Relaxed structures from a DFT study of GaCl3 adsorbed on bare W(110)

They can include metastable forms and reference structures, such as a clean host or a free molecule. Learned potentials proposed many of the starting structures, and made any amorphous part.

A slab (Cl3GaW64), relaxed in r2SCAN+rVV10 with the first 32 atoms held:
68
Lattice="10.9511 0 0 -3.6504 10.3248 0 0 0 28" pbc="T T F"
W 0.913 1.291 5
W 3.65 1.291 5
W 6.388 1.291 5
W 9.126 1.291 5
W 0 3.872 5
W 2.738 3.872 5
W 5.476 3.872 5
W 8.213 3.872 5
W -0.913 6.453 5
W 1.825 6.453 5
W 4.563 6.453 5
W 7.301 6.453 5
W -1.825 9.034 5
W 0.913 9.034 5
W 3.65 9.034 5
W 6.388 9.034 5
W 0 0 7.235
W 2.738 0 7.235
W 5.476 0 7.235
W 8.213 0 7.235
W -0.913 2.581 7.235
W 1.825 2.581 7.235
W 4.563 2.581 7.235
W 7.301 2.581 7.235
W -1.825 5.162 7.235
W 0.913 5.162 7.235
W 3.65 5.162 7.235
W 6.388 5.162 7.235
W -2.738 7.744 7.235
W 0 7.744 7.235
W 2.738 7.744 7.235
W 5.476 7.744 7.235
W -0.006 3.862 9.448
W 0.914 1.286 9.478
W 3.651 1.279 9.462
W 6.387 1.297 9.484
W 9.121 1.302 9.464
W 2.744 3.866 9.488
W 5.466 3.883 9.493
W 8.202 3.88 9.482
W -0.916 6.45 9.477
W 1.819 6.451 9.472
W 4.564 6.454 9.495
W 7.308 6.46 9.46
W -1.816 9.025 9.474
W 0.917 9.03 9.482
W 3.657 9.038 9.474
W 6.388 9.039 9.485
W 0.022 0.003 11.627
W 5.421 0.06 11.637
W 7.349 2.529 11.641
W -0.908 2.588 11.62
W 1.819 2.57 11.635
W 0.88 5.101 11.631
W 9.102 5.165 11.64
W -2.727 7.744 11.63
W -0.902 10.319 11.639
W 8.2 0.018 11.664
W 4.554 2.571 11.68
W 3.572 5.189 11.704
W 6.392 5.181 11.678
W 0.022 7.749 11.695
W 5.548 7.721 11.657
W 2.762 7.794 11.685
Cl 4.952 4.239 13.56
Cl 4.29 8.693 13.562
Ga 1.65 6.425 13.651
Cl 1.972 6.588 15.755

A slab (Cl3GaW64), relaxed in rev-vdW-DF2 with the first 32 atoms held:
68
Lattice="10.9873 0 0 -3.6624 10.3589 0 0 0 28.0924" pbc="T T F"
W 0.916 1.295 5.016
W 3.662 1.295 5.016
W 6.409 1.295 5.016
W 9.156 1.295 5.016
W 0 3.885 5.016
W 2.747 3.885 5.016
W 5.494 3.885 5.016
W 8.24 3.885 5.016
W -0.916 6.474 5.016
W 1.831 6.474 5.016
W 4.578 6.474 5.016
W 7.325 6.474 5.016
W -1.831 9.064 5.016
W 0.916 9.064 5.016
W 3.662 9.064 5.016
W 6.409 9.064 5.016
W 0 0 7.259
W 2.747 0 7.259
W 5.494 0 7.259
W 8.24 0 7.259
W -0.916 2.59 7.259
W 1.831 2.59 7.259
W 4.578 2.59 7.259
W 7.325 2.59 7.259
W -1.831 5.179 7.259
W 0.916 5.179 7.259
W 3.662 5.179 7.259
W 6.409 5.179 7.259
W -2.747 7.77 7.259
W 0 7.77 7.259
W 2.747 7.77 7.259
W 5.494 7.77 7.259
W 0.901 1.291 9.486
W 3.656 1.299 9.509
W 6.398 1.303 9.507
W 9.154 1.3 9.515
W 0 3.883 9.514
W 2.757 3.877 9.506
W 5.487 3.889 9.509
W 8.246 3.884 9.508
W -0.931 6.485 9.482
W 1.832 6.475 9.514
W 4.577 6.489 9.486
W 7.327 6.478 9.504
W -1.833 9.06 9.504
W 0.918 9.059 9.508
W 3.657 9.064 9.515
W 6.399 9.072 9.502
W 2.677 0.016 11.648
W 0.874 5.209 11.625
W 6.371 5.24 11.648
W 8.23 0.008 11.699
W 10.966 0.007 11.672
W -0.831 2.561 11.702
W 1.818 2.603 11.702
W 7.326 2.648 11.71
W 3.646 5.188 11.702
W 9.126 5.21 11.695
W 2.802 7.699 11.702
W -2.748 7.77 11.674
W -0.039 7.788 11.695
W 5.48 7.787 11.672
W 1.777 10.338 11.71
W 4.66 2.532 11.755
Cl 3.29 3.5 13.611
Cl 8.989 3.555 13.636
Cl 1.475 8.469 13.634
Ga 6.393 1.307 13.774

A slab (Cl3GaW64), relaxed in vdW-DF2 with the first 32 atoms held:
68
Lattice="11.2424 0 0 -3.7475 10.5994 0 0 0 28.7448" pbc="T T F"
W 0.937 1.325 5.133
W 3.747 1.325 5.133
W 6.558 1.325 5.133
W 9.369 1.325 5.133
W 0 3.975 5.133
W 2.811 3.975 5.133
W 5.622 3.975 5.133
W 8.431 3.975 5.133
W -0.937 6.625 5.133
W 1.873 6.625 5.133
W 4.684 6.625 5.133
W 7.495 6.625 5.133
W -1.874 9.274 5.133
W 0.937 9.274 5.133
W 3.747 9.274 5.133
W 6.558 9.274 5.133
W 0 0 7.428
W 2.811 0 7.428
W 5.622 0 7.428
W 8.431 0 7.428
W -0.937 2.65 7.428
W 1.873 2.65 7.428
W 4.684 2.65 7.428
W 7.495 2.65 7.428
W -1.874 5.299 7.428
W 0.937 5.299 7.428
W 3.747 5.299 7.428
W 6.558 5.299 7.428
W -2.811 7.95 7.428
W 0 7.95 7.428
W 2.811 7.95 7.428
W 5.622 7.95 7.428
W 0.929 1.324 9.718
W 3.76 1.314 9.746
W 6.567 1.318 9.725
W 9.35 1.342 9.73
W 0.009 3.97 9.725
W 2.815 3.972 9.739
W 5.636 3.966 9.746
W 8.432 3.975 9.722
W -0.938 6.626 9.729
W 1.882 6.618 9.725
W 4.682 6.633 9.718
W 7.489 6.631 9.73
W -1.882 9.278 9.73
W 0.936 9.274 9.722
W 3.725 9.286 9.73
W 6.55 9.28 9.724
W 11.229 0.004 11.939
W 4.741 2.61 11.897
W -0.906 2.673 11.926
W -1.864 5.323 11.926
W 0.898 5.327 11.938
W 6.577 5.357 11.924
W -0.019 7.932 11.926
W 2.799 7.912 11.926
W 5.613 7.96 11.939
W -0.984 10.563 11.924
W 8.411 0.014 11.951
W 1.831 2.658 11.976
W 3.725 5.337 11.976
W 8.413 7.963 11.952
W 7.52 2.688 12.083
W 1.846 10.563 12.084
Cl 3.481 3.501 13.968
Cl 5.127 0.006 14.547
Cl 7.323 3.115 14.547
Ga 7.851 0.412 14.735

A slab (Cl3GaW64), relaxed in rev-vdW-DF2 with the first 32 atoms held:
68
Lattice="10.9873 0 0 -3.6624 10.3589 0 0 0 28.0924" pbc="T T F"
W 0.916 1.295 5.016
W 3.662 1.295 5.016
W 6.409 1.295 5.016
W 9.156 1.295 5.016
W 0 3.885 5.016
W 2.747 3.885 5.016
W 5.494 3.885 5.016
W 8.24 3.885 5.016
W -0.916 6.474 5.016
W 1.831 6.474 5.016
W 4.578 6.474 5.016
W 7.325 6.474 5.016
W -1.831 9.064 5.016
W 0.916 9.064 5.016
W 3.662 9.064 5.016
W 6.409 9.064 5.016
W 0 0 7.259
W 2.747 0 7.259
W 5.494 0 7.259
W 8.24 0 7.259
W -0.916 2.59 7.259
W 1.831 2.59 7.259
W 4.578 2.59 7.259
W 7.325 2.59 7.259
W -1.831 5.179 7.259
W 0.916 5.179 7.259
W 3.662 5.179 7.259
W 6.409 5.179 7.259
W -2.747 7.77 7.259
W 0 7.77 7.259
W 2.747 7.77 7.259
W 5.494 7.77 7.259
W 0.918 1.29 9.506
W 3.663 1.284 9.49
W 6.408 1.301 9.511
W 9.151 1.307 9.492
W -0.007 3.874 9.475
W 2.753 3.879 9.515
W 5.484 3.895 9.521
W 8.23 3.893 9.509
W -0.919 6.471 9.504
W 1.825 6.474 9.5
W 4.58 6.475 9.522
W 7.332 6.481 9.489
W -1.821 9.055 9.505
W 0.92 9.061 9.509
W 3.669 9.068 9.5
W 6.409 9.069 9.512
W 0.021 0.005 11.661
W 8.226 0.016 11.698
W 5.44 0.061 11.668
W 7.374 2.536 11.672
W -0.911 2.595 11.654
W 1.825 2.576 11.668
W 4.574 2.581 11.712
W 0.883 5.119 11.666
W 3.578 5.215 11.727
W 6.415 5.19 11.71
W 9.132 5.182 11.671
W 5.574 7.74 11.686
W -2.734 7.771 11.666
W 0.018 7.78 11.724
W 2.769 7.823 11.713
W -0.907 10.353 11.675
Cl 4.94 4.273 13.604
Cl 4.318 8.707 13.604
Ga 1.615 6.46 13.714
Cl 2.01 6.643 15.831

A slab (Cl3GaW64), relaxed in vdW-DF2 with the first 32 atoms held:
68
Lattice="11.2424 0 0 -3.7475 10.5994 0 0 0 28.7448" pbc="T T F"
W 0.937 1.325 5.133
W 3.747 1.325 5.133
W 6.558 1.325 5.133
W 9.369 1.325 5.133
W 0 3.975 5.133
W 2.811 3.975 5.133
W 5.622 3.975 5.133
W 8.431 3.975 5.133
W -0.937 6.625 5.133
W 1.873 6.625 5.133
W 4.684 6.625 5.133
W 7.495 6.625 5.133
W -1.874 9.274 5.133
W 0.937 9.274 5.133
W 3.747 9.274 5.133
W 6.558 9.274 5.133
W 0 0 7.428
W 2.811 0 7.428
W 5.622 0 7.428
W 8.431 0 7.428
W -0.937 2.65 7.428
W 1.873 2.65 7.428
W 4.684 2.65 7.428
W 7.495 2.65 7.428
W -1.874 5.299 7.428
W 0.937 5.299 7.428
W 3.747 5.299 7.428
W 6.558 5.299 7.428
W -2.811 7.95 7.428
W 0 7.95 7.428
W 2.811 7.95 7.428
W 5.622 7.95 7.428
W 0.939 1.32 9.729
W 3.75 1.316 9.716
W 6.559 1.33 9.733
W 9.363 1.335 9.718
W -0.006 3.964 9.698
W 2.814 3.974 9.742
W 5.612 3.985 9.75
W 8.421 3.983 9.731
W -0.939 6.619 9.727
W 1.87 6.627 9.728
W 4.687 6.624 9.748
W 7.5 6.63 9.713
W -1.864 9.265 9.726
W 0.94 9.273 9.728
W 3.754 9.277 9.732
W 6.556 9.278 9.739
W 0.026 0.012 11.933
W 5.567 0.06 11.937
W 1.863 2.633 11.939
W 7.551 2.591 11.942
W -0.929 2.661 11.929
W 9.339 5.305 11.937
W -2.799 7.958 11.939
W 8.413 0.026 11.979
W 4.682 2.628 11.986
W 0.915 5.235 11.963
W 3.658 5.334 11.993
W 6.575 5.313 11.985
W 5.711 7.918 11.961
W 0.016 7.971 11.99
W 2.818 7.997 11.98
W -0.929 10.59 11.951
Cl 5.029 4.396 13.98
Cl 4.481 8.899 13.987
Ga 1.543 6.586 14.089
Cl 2.023 6.936 16.221
